Relaxed structures from a DFT study of NH2 adsorbed on Ru(0001) precovered with 1.9 chd per nm²

They can include metastable forms and reference structures, such as a clean host or a free molecule. Learned potentials proposed many of the starting structures, and made any amorphous part.

A slab (C18H26NRu100), relaxed in rev-vdW-DF2 with the first 50 atoms held:
145
Lattice="13.5531 0 0 -6.7765 11.7373 0 0 0 22.5" pbc="T T F"
Ru 0 1.565 6
Ru 2.711 1.565 6
Ru 5.421 1.565 6
Ru 8.132 1.565 6
Ru 10.842 1.565 6
Ru -1.355 3.912 6
Ru 1.355 3.912 6
Ru 4.066 3.912 6
Ru 6.777 3.912 6
Ru 9.487 3.912 6
Ru -2.711 6.26 6
Ru 0 6.26 6
Ru 2.711 6.26 6
Ru 5.421 6.26 6
Ru 8.132 6.26 6
Ru -4.066 8.607 6
Ru -1.355 8.607 6
Ru 1.355 8.607 6
Ru 4.066 8.607 6
Ru 6.776 8.607 6
Ru -5.421 10.955 6
Ru -2.711 10.955 6
Ru 0 10.955 6
Ru 2.711 10.955 6
Ru 5.421 10.955 6
Ru 1.355 0.782 8.138
Ru 4.066 0.782 8.138
Ru 6.777 0.782 8.138
Ru 9.487 0.782 8.138
Ru 12.198 0.782 8.138
Ru 0 3.13 8.138
Ru 2.711 3.13 8.138
Ru 5.421 3.13 8.138
Ru 8.132 3.13 8.138
Ru 10.843 3.13 8.138
Ru -1.355 5.477 8.138
Ru 1.355 5.477 8.138
Ru 4.066 5.477 8.138
Ru 6.777 5.477 8.138
Ru 9.487 5.477 8.138
Ru -2.711 7.825 8.138
Ru 0 7.825 8.138
Ru 2.711 7.825 8.138
Ru 5.421 7.825 8.138
Ru 8.132 7.825 8.138
Ru -4.066 10.172 8.138
Ru -1.355 10.172 8.138
Ru 1.355 10.172 8.138
Ru 4.066 10.172 8.138
Ru 6.777 10.172 8.138
Ru -1.359 3.918 10.245
Ru 0.007 1.562 10.266
Ru 2.706 1.562 10.278
Ru 5.426 1.567 10.262
Ru 8.12 1.564 10.283
Ru 10.853 1.575 10.279
Ru 1.351 3.907 10.28
Ru 4.075 3.912 10.281
Ru 6.769 3.91 10.251
Ru 9.483 3.918 10.281
Ru -2.716 6.256 10.28
Ru 0.001 6.256 10.284
Ru 2.704 6.264 10.281
Ru 5.436 6.268 10.276
Ru 8.131 6.266 10.267
Ru -4.068 8.605 10.261
Ru -1.35 8.605 10.283
Ru 1.342 8.597 10.264
Ru 4.053 8.605 10.274
Ru 6.782 8.6 10.277
Ru -2.709 10.945 10.276
Ru -5.413 10.956 10.264
Ru -0.008 10.962 10.261
Ru 2.701 10.951 10.257
Ru 5.42 10.964 10.274
Ru 4.078 0.787 12.331
Ru 9.492 0.819 12.313
Ru 2.759 3.145 12.326
Ru 5.419 3.137 12.332
Ru 8.139 3.118 12.321
Ru 10.831 3.12 12.314
Ru 4.069 5.423 12.308
Ru -1.315 5.475 12.323
Ru 1.358 5.479 12.341
Ru -2.709 7.807 12.332
Ru 0.007 7.769 12.336
Ru -4.084 10.168 12.321
Ru 4.05 10.206 12.294
Ru 6.777 10.18 12.327
Ru 1.404 0.804 12.38
Ru 6.833 0.798 12.38
Ru 12.181 0.765 12.409
Ru 0.028 3.123 12.386
Ru 6.781 5.5 12.39
Ru 9.524 5.459 12.395
Ru 2.731 7.803 12.4
Ru 8.087 7.848 12.391
Ru 5.341 7.851 12.363
Ru -1.382 10.171 12.4
Ru 1.348 10.198 12.353
N 4.043 7.814 14.06
C 7.439 0.359 14.44
H 4.392 0.641 14.388
H -2.827 7.518 14.351
H 6.734 10.43 14.361
C 0.941 10.628 14.438
C 1.319 1.423 14.472
C 12.437 1.878 14.493
C 0.221 2.434 14.452
C 8.416 5.086 14.484
C 7.296 6.004 14.458
C 7.67 7.448 14.499
C -0.24 9.788 14.482
C 12.192 0.466 14.581
C 9.776 5.536 14.567
C -1.561 10.333 14.584
H 8.356 0.929 14.686
H 2.28 1.899 14.735
H 11.603 2.556 14.727
H 8.209 4.026 14.698
H 4.038 6.981 14.658
H 4.018 8.639 14.668
H -0.1 8.718 14.7
H 6.807 8.068 14.779
H 11.175 0.198 14.891
H 10.5 4.766 14.858
H -2.332 9.621 14.893
H 0.37 3.384 14.988
H 6.388 5.674 14.986
H 1.816 10.254 14.989
C 5.006 0.008 15.102
C -3.463 6.927 15.086
C 6.504 11.272 15.089
C 1.035 0.254 15.417
C 6.311 0.747 15.402
H 6.143 1.837 15.394
C 8.845 7.735 15.432
H -4.478 8.813 15.447
H -4.905 11.275 15.415
H -2.783 6.852 15.956
H 6.133 10.718 15.973
H -2.411 11.713 16.004
H 6.632 0.473 16.429
H 0.955 0.659 16.449
H 8.535 7.461 16.464

A slab (C18H26NRu100), relaxed in rev-vdW-DF2 with the first 50 atoms held:
145
Lattice="13.5531 0 0 -6.7765 11.7373 0 0 0 22.5" pbc="T T F"
Ru 0 1.565 6
Ru 2.711 1.565 6
Ru 5.421 1.565 6
Ru 8.132 1.565 6
Ru 10.842 1.565 6
Ru -1.355 3.912 6
Ru 1.355 3.912 6
Ru 4.066 3.912 6
Ru 6.777 3.912 6
Ru 9.487 3.912 6
Ru -2.711 6.26 6
Ru 0 6.26 6
Ru 2.711 6.26 6
Ru 5.421 6.26 6
Ru 8.132 6.26 6
Ru -4.066 8.607 6
Ru -1.355 8.607 6
Ru 1.355 8.607 6
Ru 4.066 8.607 6
Ru 6.776 8.607 6
Ru -5.421 10.955 6
Ru -2.711 10.955 6
Ru 0 10.955 6
Ru 2.711 10.955 6
Ru 5.421 10.955 6
Ru 1.355 0.782 8.138
Ru 4.066 0.782 8.138
Ru 6.777 0.782 8.138
Ru 9.487 0.782 8.138
Ru 12.198 0.782 8.138
Ru 0 3.13 8.138
Ru 2.711 3.13 8.138
Ru 5.421 3.13 8.138
Ru 8.132 3.13 8.138
Ru 10.843 3.13 8.138
Ru -1.355 5.477 8.138
Ru 1.355 5.477 8.138
Ru 4.066 5.477 8.138
Ru 6.777 5.477 8.138
Ru 9.487 5.477 8.138
Ru -2.711 7.825 8.138
Ru 0 7.825 8.138
Ru 2.711 7.825 8.138
Ru 5.421 7.825 8.138
Ru 8.132 7.825 8.138
Ru -4.066 10.172 8.138
Ru -1.355 10.172 8.138
Ru 1.355 10.172 8.138
Ru 4.066 10.172 8.138
Ru 6.777 10.172 8.138
Ru 2.713 1.561 10.245
Ru 8.122 6.261 10.24
Ru 2.709 10.947 10.25
Ru 0.005 1.59 10.286
Ru 5.427 1.561 10.265
Ru 8.133 1.574 10.262
Ru 10.842 1.568 10.264
Ru -1.343 3.915 10.29
Ru 1.37 3.92 10.267
Ru 4.058 3.898 10.289
Ru 6.781 3.92 10.273
Ru 9.481 3.907 10.28
Ru -2.708 6.283 10.278
Ru 0.002 6.261 10.268
Ru 2.698 6.27 10.281
Ru 5.432 6.268 10.276
Ru -4.079 8.614 10.263
Ru -1.366 8.601 10.279
Ru 1.353 8.601 10.278
Ru 4.062 8.599 10.278
Ru 6.787 8.603 10.279
Ru -5.424 10.948 10.281
Ru -2.708 10.96 10.266
Ru 0.012 10.954 10.266
Ru 5.428 10.956 10.277
Ru 1.345 0.75 12.333
Ru 4.062 0.763 12.304
Ru 12.195 0.767 12.321
Ru 5.444 3.137 12.327
Ru 10.858 3.16 12.315
Ru 4.101 5.44 12.294
Ru -1.383 5.504 12.314
Ru 6.76 5.469 12.329
Ru 9.491 5.472 12.316
Ru 0.031 7.835 12.332
Ru 1.351 10.139 12.325
Ru -1.32 10.173 12.301
Ru 4.083 10.229 12.311
Ru 6.725 10.192 12.322
Ru 6.752 0.765 12.39
Ru 9.497 0.8 12.365
Ru 8.178 3.136 12.388
Ru -0.025 3.177 12.444
Ru 1.314 5.519 12.371
Ru 2.744 7.816 12.415
Ru 5.362 7.834 12.386
Ru -2.682 7.863 12.43
Ru -4.03 10.216 12.353
Ru 2.755 3.1 12.464
Ru 8.084 7.812 12.463
N 4.074 7.759 14.071
H 1.225 0.461 14.218
H 9.529 5.301 14.245
C 0.996 4.121 14.341
C -3.747 8.901 14.304
C 9.036 1.204 14.443
H 5.674 2.851 14.421
H -3.554 10 14.429
C 7.883 0.33 14.465
C 8.718 2.662 14.467
C 2.37 3.65 14.516
H 0.824 5.214 14.496
C 8.427 8.459 14.501
C 6.545 0.831 14.572
C 2.626 2.241 14.55
C -0.108 3.226 14.612
C 8.152 7.059 14.584
C -2.646 8.009 14.597
H 9.625 3.234 14.739
H 4.077 6.927 14.669
H 4.067 8.587 14.674
H 1.275 10.995 14.66
H 7.688 9.196 14.831
H 5.794 0.082 14.853
H 3.617 1.947 14.906
H -1.047 3.708 14.912
H 3.114 4.356 14.898
H 7.152 6.784 14.933
H -1.703 8.494 14.878
H 9.928 0.847 14.98
C 1.513 1.29 14.959
C 9.263 6.111 15.001
C 6.298 2.222 15.127
H -0.617 1.265 15.358
C 0.222 1.98 15.406
C 7.579 2.993 15.437
H 7.359 4.071 15.445
H -2.164 6.071 15.415
C -2.994 6.797 15.431
H 1.897 0.645 15.771
H 8.891 5.476 15.823
H 5.668 2.154 16.034
H 0.335 2.272 16.471
H 7.913 2.719 16.461
H -3.111 7.126 16.485

A slab (C18H26NRu100), relaxed in rev-vdW-DF2 with the first 50 atoms held:
145
Lattice="13.5531 0 0 -6.7765 11.7373 0 0 0 22.5" pbc="T T F"
Ru 0 1.565 6
Ru 2.711 1.565 6
Ru 5.421 1.565 6
Ru 8.132 1.565 6
Ru 10.842 1.565 6
Ru -1.355 3.912 6
Ru 1.355 3.912 6
Ru 4.066 3.912 6
Ru 6.777 3.912 6
Ru 9.487 3.912 6
Ru -2.711 6.26 6
Ru 0 6.26 6
Ru 2.711 6.26 6
Ru 5.421 6.26 6
Ru 8.132 6.26 6
Ru -4.066 8.607 6
Ru -1.355 8.607 6
Ru 1.355 8.607 6
Ru 4.066 8.607 6
Ru 6.776 8.607 6
Ru -5.421 10.955 6
Ru -2.711 10.955 6
Ru 0 10.955 6
Ru 2.711 10.955 6
Ru 5.421 10.955 6
Ru 1.355 0.782 8.138
Ru 4.066 0.782 8.138
Ru 6.777 0.782 8.138
Ru 9.487 0.782 8.138
Ru 12.198 0.782 8.138
Ru 0 3.13 8.138
Ru 2.711 3.13 8.138
Ru 5.421 3.13 8.138
Ru 8.132 3.13 8.138
Ru 10.843 3.13 8.138
Ru -1.355 5.477 8.138
Ru 1.355 5.477 8.138
Ru 4.066 5.477 8.138
Ru 6.777 5.477 8.138
Ru 9.487 5.477 8.138
Ru -2.711 7.825 8.138
Ru 0 7.825 8.138
Ru 2.711 7.825 8.138
Ru 5.421 7.825 8.138
Ru 8.132 7.825 8.138
Ru -4.066 10.172 8.138
Ru -1.355 10.172 8.138
Ru 1.355 10.172 8.138
Ru 4.066 10.172 8.138
Ru 6.777 10.172 8.138
Ru 1.362 3.908 10.247
Ru 5.416 10.954 10.246
Ru 0.001 1.565 10.283
Ru 2.704 1.559 10.284
Ru 5.431 1.559 10.289
Ru 8.127 1.568 10.263
Ru 10.832 1.566 10.288
Ru -1.341 3.917 10.284
Ru 4.065 3.906 10.286
Ru 6.775 3.91 10.266
Ru 9.485 3.915 10.257
Ru -2.705 6.251 10.274
Ru 0.003 6.264 10.267
Ru 2.698 6.264 10.277
Ru 5.431 6.266 10.28
Ru 8.127 6.252 10.285
Ru -4.067 8.614 10.281
Ru -1.35 8.612 10.264
Ru 1.355 8.597 10.277
Ru 4.082 8.604 10.272
Ru 6.79 8.61 10.277
Ru -2.708 10.95 10.253
Ru 2.709 10.947 10.254
Ru -5.415 10.957 10.263
Ru 0.002 10.952 10.268
Ru 4.054 0.775 12.325
Ru 12.177 0.807 12.326
Ru -0.002 3.127 12.321
Ru 5.401 3.135 12.343
Ru 10.863 3.131 12.314
Ru 2.72 3.155 12.325
Ru 4.077 5.426 12.307
Ru 6.78 5.468 12.345
Ru 9.456 5.487 12.322
Ru -2.709 7.819 12.329
Ru 8.138 7.772 12.326
Ru -1.366 10.153 12.32
Ru 1.366 10.162 12.321
Ru 4.067 10.22 12.304
Ru 1.354 0.811 12.399
Ru 6.753 0.759 12.4
Ru 9.486 0.8 12.376
Ru 8.185 3.154 12.38
Ru -1.383 5.466 12.402
Ru 1.356 5.502 12.395
Ru 2.799 7.85 12.368
Ru 5.407 7.81 12.393
Ru 0.053 7.855 12.383
Ru -4.072 10.121 12.386
Ru 6.795 10.173 12.365
N 4.102 7.785 14.058
H -2.567 7.65 14.336
H 3.71 0.69 14.386
H 5.655 2.839 14.421
C 7.391 10.315 14.444
C 0.431 0.012 14.482
C 7.946 0.373 14.487
C 9.077 1.271 14.458
C 8.726 2.721 14.461
C -0.316 5.151 14.496
C 0.825 6.046 14.455
C 0.477 7.496 14.492
C -4.738 9.866 14.458
C 6.594 0.847 14.579
C 1.531 0.925 14.582
C -1.667 5.628 14.572
H 12.973 0.399 14.687
H 9.611 3.331 14.72
H -0.133 4.092 14.728
H 4.11 6.952 14.656
H 4.115 8.614 14.661
H -4.677 8.793 14.715
H 1.358 11.046 14.702
H 1.351 8.105 14.765
H 5.871 0.08 14.881
H 1.261 1.945 14.879
H -2.402 4.875 14.879
H 9.979 0.939 14.99
H 1.726 5.704 14.989
H 6.643 9.71 14.977
C 2.873 0.446 15.108
C 6.314 2.239 15.121
C -1.955 7.033 15.071
C 7.578 3.045 15.421
H 7.354 4.123 15.416
C -0.693 7.812 15.42
H -0.9 8.896 15.427
H -2.834 10.318 15.424
C -3.873 10.687 15.418
H -2.643 6.981 15.936
H 3.148 1.036 16.003
H 5.685 2.159 16.027
H 7.916 2.786 16.447
H -4.272 10.54 16.445
H -0.394 7.535 16.454

A slab (C18H26NRu100), relaxed in rev-vdW-DF2 with the first 50 atoms held:
145
Lattice="13.5531 0 0 -6.7765 11.7373 0 0 0 22.5" pbc="T T F"
Ru 0 1.565 6
Ru 2.711 1.565 6
Ru 5.421 1.565 6
Ru 8.132 1.565 6
Ru 10.842 1.565 6
Ru -1.355 3.912 6
Ru 1.355 3.912 6
Ru 4.066 3.912 6
Ru 6.777 3.912 6
Ru 9.487 3.912 6
Ru -2.711 6.26 6
Ru 0 6.26 6
Ru 2.711 6.26 6
Ru 5.421 6.26 6
Ru 8.132 6.26 6
Ru -4.066 8.607 6
Ru -1.355 8.607 6
Ru 1.355 8.607 6
Ru 4.066 8.607 6
Ru 6.776 8.607 6
Ru -5.421 10.955 6
Ru -2.711 10.955 6
Ru 0 10.955 6
Ru 2.711 10.955 6
Ru 5.421 10.955 6
Ru 1.355 0.782 8.138
Ru 4.066 0.782 8.138
Ru 6.777 0.782 8.138
Ru 9.487 0.782 8.138
Ru 12.198 0.782 8.138
Ru 0 3.13 8.138
Ru 2.711 3.13 8.138
Ru 5.421 3.13 8.138
Ru 8.132 3.13 8.138
Ru 10.843 3.13 8.138
Ru -1.355 5.477 8.138
Ru 1.355 5.477 8.138
Ru 4.066 5.477 8.138
Ru 6.777 5.477 8.138
Ru 9.487 5.477 8.138
Ru -2.711 7.825 8.138
Ru 0 7.825 8.138
Ru 2.711 7.825 8.138
Ru 5.421 7.825 8.138
Ru 8.132 7.825 8.138
Ru -4.066 10.172 8.138
Ru -1.355 10.172 8.138
Ru 1.355 10.172 8.138
Ru 4.066 10.172 8.138
Ru 6.777 10.172 8.138
Ru -1.358 3.916 10.244
Ru 6.777 3.907 10.245
Ru 0.006 1.56 10.266
Ru 2.701 1.562 10.269
Ru 5.418 1.558 10.261
Ru 8.121 1.554 10.294
Ru 10.842 1.568 10.273
Ru 1.354 3.907 10.279
Ru 4.077 3.912 10.276
Ru 9.481 3.914 10.286
Ru -2.715 6.252 10.279
Ru 0.003 6.259 10.283
Ru 2.702 6.268 10.278
Ru 5.438 6.269 10.274
Ru 8.132 6.264 10.266
Ru -4.064 8.605 10.259
Ru -1.348 8.61 10.292
Ru 1.343 8.593 10.269
Ru 4.057 8.604 10.272
Ru 6.783 8.599 10.276
Ru -5.408 10.956 10.263
Ru -2.707 10.953 10.26
Ru -0.009 10.959 10.281
Ru 2.709 10.954 10.265
Ru 5.419 10.961 10.272
Ru 4.075 0.789 12.341
Ru 9.487 0.799 12.327
Ru 2.764 3.14 12.319
Ru 8.151 3.108 12.325
Ru 10.829 3.112 12.313
Ru 5.419 3.169 12.315
Ru 4.068 5.425 12.3
Ru -1.313 5.467 12.32
Ru 1.359 5.474 12.34
Ru -2.717 7.806 12.33
Ru 0.007 7.77 12.334
Ru -4.077 10.168 12.317
Ru 1.392 10.177 12.329
Ru 4.059 10.209 12.298
Ru 6.79 10.181 12.323
Ru 1.407 0.805 12.378
Ru 6.778 0.807 12.422
Ru 12.174 0.764 12.408
Ru 0.027 3.123 12.378
Ru 6.782 5.498 12.388
Ru 9.523 5.457 12.403
Ru 2.736 7.798 12.402
Ru 5.349 7.848 12.361
Ru 8.091 7.847 12.388
Ru -1.31 10.115 12.464
N 4.054 7.787 14.059
H 1.655 10.06 14.216
H -2.841 7.585 14.34
C 5.336 0.29 14.355
C 0.206 2.453 14.443
H 6.774 10.451 14.365
H 4.465 0.973 14.494
C 1.315 1.456 14.462
C 12.428 1.878 14.488
C 8.45 5.109 14.488
C 7.317 6.014 14.452
C 7.675 7.461 14.498
C -1.683 10.606 14.539
C 12.205 0.464 14.584
C 6.655 0.838 14.59
C 9.804 5.575 14.573
C -0.567 9.71 14.559
H 2.268 1.951 14.722
H 11.585 2.546 14.72
H 8.257 4.048 14.706
H 4.056 6.949 14.651
H 4.04 8.609 14.671
H 6.804 8.072 14.775
H 11.193 0.18 14.894
H 6.665 1.893 14.89
H 10.539 4.816 14.866
H -0.776 8.684 14.882
H -2.677 10.283 14.862
H 0.342 3.403 14.983
H 6.412 5.675 14.982
C 0.799 10.231 14.964
C -3.453 6.974 15.081
C 6.531 11.287 15.093
C 1.049 0.292 15.419
H 8.616 0.357 15.36
C 8.842 7.759 15.435
H -4.878 11.326 15.428
C 0.811 11.697 15.4
H -4.498 8.84 15.459
H 1.183 9.588 15.779
H -2.763 6.915 15.944
H 6.169 10.73 15.979
H 0.96 0.705 16.446
H 7.265 0.006 16.461
H 8.537 7.47 16.465
